Relaxed structures: P2/c InTaO4(010) on C2/c Ta2O5(111)

2 cells of InTaO4(010) on 1 of Ta2O5(111), with [101] along [1-10]; the film is strained by +2.5% and −2.2% in the plane and −0.2% along its normal. The learned potential PET-MAD placed the film on the substrate, for up to three pairs of terminations. DFT then relaxed up to 6 Å on each side of the interface, with the rest of the substrate held and the rest of the film rigid, and the same atoms of each slab alone.

The interface (16 In, 124 O and 40 Ta atoms), relaxed in r2SCAN+rVV10:
180
Lattice="6.841 0 0 -0.4338 7.3202 0 0 0 56" pbc="T T F"
O -0.031 6.255 6.855
O 2.839 6.934 6.997
O -0.086 2.358 7.285
O 1.905 4.12 7.47
O 4.901 4.379 7.629
Ta 0.032 4.457 7.662
Ta 0.146 0.578 7.808
O 3.639 2.031 8.302
Ta 3.546 0.095 8.638
Ta 3.426 3.82 8.647
O 5.511 0.101 8.749
O 1.539 0.635 9.029
O 0.149 4.944 9.379
O 2.741 5.662 9.557
O 1.956 3.201 10.2
O 4.515 3.847 10.342
O 3.564 0.957 10.815
O 6.51 1.545 11.039
Ta 1.417 5.087 11.049
Ta 1.607 1.492 11.076
O 1.004 6.838 11.401
O 4.975 6.304 11.627
Ta 5.091 0.754 12.04
O -0.039 4.292 12.013
Ta 4.903 4.379 12.058
O 2.853 4.939 12.359
O 1.89 2.042 12.776
O 4.461 2.63 12.906
O 3.679 0.176 13.535
O 6.249 0.764 13.664
O 4.853 5.187 14.081
Ta 2.823 5.728 14.346
Ta 3.056 2.04 14.375
O 0.914 5.825 14.359
O 2.722 3.805 14.799
O -0.146 3.226 14.942
O 1.661 1.205 15.382
Ta 6.593 1.302 15.395
Ta 6.361 4.99 15.366
O 4.563 1.843 15.66
O 3.167 6.266 16.077
O 5.737 6.854 16.206
O 4.956 4.4 16.836
O 0.685 4.988 16.965
O 6.564 2.092 17.382
Ta 4.534 2.632 17.646
O 2.625 2.729 17.66
Ta 4.332 6.265 17.676
O 4.432 0.709 18.1
O 1.564 0.13 18.243
Ta 1.23 1.894 18.666
O 2.938 5.43 18.683
Ta 1.029 5.527 18.696
O 5.84 6.068 18.96
O 4.878 3.171 19.377
O 0.607 3.759 19.507
O 6.666 1.304 20.136
O 2.396 1.893 20.266
O 1 6.316 20.683
Ta 5.787 6.855 20.929
Ta 6.068 3.178 20.983
O 3.891 6.928 20.976
O 5.71 4.928 21.41
O 2.815 4.37 21.511
O 4.687 2.317 21.966
Ta 2.776 2.393 21.987
Ta 2.479 6.101 21.995
O 0.719 3.006 22.345
O 6.516 0.056 22.681
O 2.294 0.69 22.784
O 1.044 5.508 23.465
O 3.648 6.195 23.615
O 2.903 3.323 23.815
Ta 0.751 0.03 24.311
Ta 0.786 3.709 24.309
O 5.773 3.857 24.616
O 0.712 1.84 24.687
O 4.363 1.526 25.209
Ta 3.697 6.921 25.322
Ta 4.008 3.401 25.374
O 1.825 7.025 25.432
O 5.787 6.981 25.53
O 1.929 3.869 25.885
O 4.194 5.191 26.181
O 3.89 2.85 27.383
O 6.637 3.196 27.424
O 3.404 7.149 27.498
O 0.545 6.215 27.615
In 5.387 6.446 27.843
In 1.801 3.173 27.909
Ta 5.348 2.88 28.678
Ta 1.929 6.766 28.667
O 5.851 1.01 29.05
O 1.815 1.318 28.994
O 2.301 4.812 29.08
O 5.076 4.836 29.14
O -0.009 3.066 30.207
O 4.007 2.884 30.285
O 0.503 6.62 30.29
O 3.236 6.745 30.302
Ta 0.419 1.154 30.645
Ta 3.64 4.823 30.668
In 3.837 1.162 31.535
In 0.212 4.824 31.46
O 5.89 0.774 31.872
O 1.794 1.589 31.862
O 2.245 4.425 31.876
O 5.027 5.229 31.887
O 4.066 2.596 33.217
O -0.01 3.402 33.218
O 0.429 6.256 33.217
O 3.194 7.062 33.218
In 2.028 2.996 33.591
In 5.232 6.656 33.591
Ta 5.449 2.998 34.44
Ta 1.812 6.658 34.44
O 5.874 1.085 34.832
O 1.817 1.249 34.831
O 2.237 4.746 34.832
O 5.021 4.909 34.831
O 4.057 2.918 36.02
O -0.001 3.078 36.02
O 0.419 6.578 36.02
O 3.203 6.738 36.02
Ta 0.426 1.168 36.412
Ta 3.63 4.828 36.412
In 3.848 1.168 37.26
In 0.21 4.829 37.26
O 5.885 0.765 37.635
O 1.811 1.57 37.633
O 2.247 4.425 37.635
O 5.014 5.23 37.633
O 4.066 2.596 38.987
O -0.01 3.402 38.988
O 0.429 6.256 38.987
O 3.194 7.062 38.988
In 2.028 2.996 39.36
In 5.232 6.656 39.36
Ta 5.449 2.998 40.21
Ta 1.812 6.658 40.21
O 5.874 1.085 40.602
O 1.817 1.249 40.601
O 2.237 4.746 40.602
O 5.021 4.909 40.601
O 4.057 2.918 41.79
O -0.001 3.078 41.79
O 0.419 6.578 41.79
O 3.203 6.738 41.79
Ta 0.426 1.168 42.181
Ta 3.63 4.828 42.181
In 3.848 1.168 43.03
In 0.21 4.829 43.03
O 5.885 0.765 43.404
O 1.811 1.57 43.403
O 2.247 4.425 43.404
O 5.014 5.23 43.403
O 4.065 2.602 44.729
O -0.007 3.395 44.73
O 0.428 6.262 44.729
O 3.196 7.056 44.73
In 2.029 2.997 45.141
In 5.233 6.657 45.141
Ta 5.449 2.999 45.931
Ta 1.812 6.659 45.931
O 5.854 1.097 46.36
O 1.841 1.238 46.359
O 2.216 4.757 46.36
O 5.045 4.899 46.359
O 4.007 2.949 47.513
O 0.048 3.049 47.511
O 0.369 6.609 47.513
O 3.252 6.709 47.511
Ta 0.424 1.167 48.022
Ta 3.627 4.828 48.022
In 3.843 1.169 48.539
In 0.206 4.829 48.539
O 5.793 0.992 49.158
O 1.896 1.346 49.158
O 2.156 4.652 49.158
O 5.1 5.006 49.158

The strained slab of P2/c InTaO4(010) alone (16 In, 64 O and 16 Ta atoms), relaxed in r2SCAN+rVV10:
96
Lattice="6.841 0 0 -0.4338 7.3202 0 0 0 35.84" pbc="T T F"
O 3.981 2.821 7.064
O 0.078 3.178 7.064
O 0.344 6.481 7.064
O 3.282 6.839 7.064
In 2.03 2.999 7.677
In 5.234 6.659 7.677
Ta 5.45 2.999 8.201
Ta 1.813 6.66 8.201
O 5.824 1.116 8.718
O 1.873 1.223 8.718
O 2.187 4.776 8.718
O 5.076 4.883 8.718
O 4.037 2.929 9.863
O 0.022 3.07 9.863
O 0.4 6.589 9.863
O 3.226 6.73 9.864
Ta 0.428 1.169 10.296
Ta 3.631 4.829 10.296
In 3.849 1.169 11.089
In 0.211 4.83 11.089
O 5.886 0.771 11.5
O 1.811 1.567 11.5
O 2.249 4.431 11.501
O 5.015 5.227 11.5
O 4.067 2.597 12.827
O -0.008 3.403 12.828
O 0.43 6.257 12.827
O 3.195 7.063 12.828
In 2.029 2.998 13.2
In 5.233 6.658 13.2
Ta 5.45 2.999 14.05
Ta 1.813 6.659 14.05
O 5.875 1.087 14.442
O 1.819 1.25 14.441
O 2.238 4.747 14.442
O 5.022 4.91 14.441
O 4.058 2.919 15.63
O 0 3.079 15.629
O 0.42 6.579 15.63
O 3.204 6.739 15.629
Ta 0.428 1.169 16.021
Ta 3.631 4.83 16.021
In 3.849 1.17 16.87
In 0.212 4.83 16.87
O 5.886 0.767 17.244
O 1.812 1.572 17.243
O 2.248 4.427 17.244
O 5.016 5.232 17.243
O 4.067 2.597 18.597
O -0.008 3.403 18.597
O 0.43 6.257 18.597
O 3.195 7.063 18.597
In 2.029 2.998 18.97
In 5.233 6.658 18.97
Ta 5.45 2.999 19.82
Ta 1.813 6.659 19.82
O 5.875 1.087 20.211
O 1.819 1.25 20.211
O 2.238 4.747 20.211
O 5.022 4.91 20.211
O 4.058 2.919 21.4
O 0 3.079 21.399
O 0.42 6.579 21.4
O 3.204 6.739 21.399
Ta 0.428 1.169 21.791
Ta 3.631 4.83 21.791
In 3.849 1.17 22.64
In 0.212 4.83 22.64
O 5.886 0.767 23.014
O 1.812 1.572 23.013
O 2.248 4.427 23.014
O 5.016 5.232 23.013
O 4.066 2.603 24.338
O -0.006 3.397 24.34
O 0.429 6.263 24.338
O 3.198 7.057 24.34
In 2.03 2.998 24.75
In 5.234 6.659 24.75
Ta 5.45 3 25.541
Ta 1.813 6.66 25.541
O 5.855 1.098 25.97
O 1.842 1.24 25.969
O 2.217 4.758 25.97
O 5.046 4.9 25.969
O 0.049 3.05 27.121
O 4.008 2.95 27.122
O 0.371 6.61 27.122
O 3.253 6.71 27.121
Ta 0.425 1.169 27.631
Ta 3.628 4.829 27.631
In 3.844 1.17 28.148
In 0.207 4.83 28.148
O 5.794 0.993 28.767
O 1.897 1.347 28.767
O 2.157 4.653 28.767
O 5.101 5.008 28.767
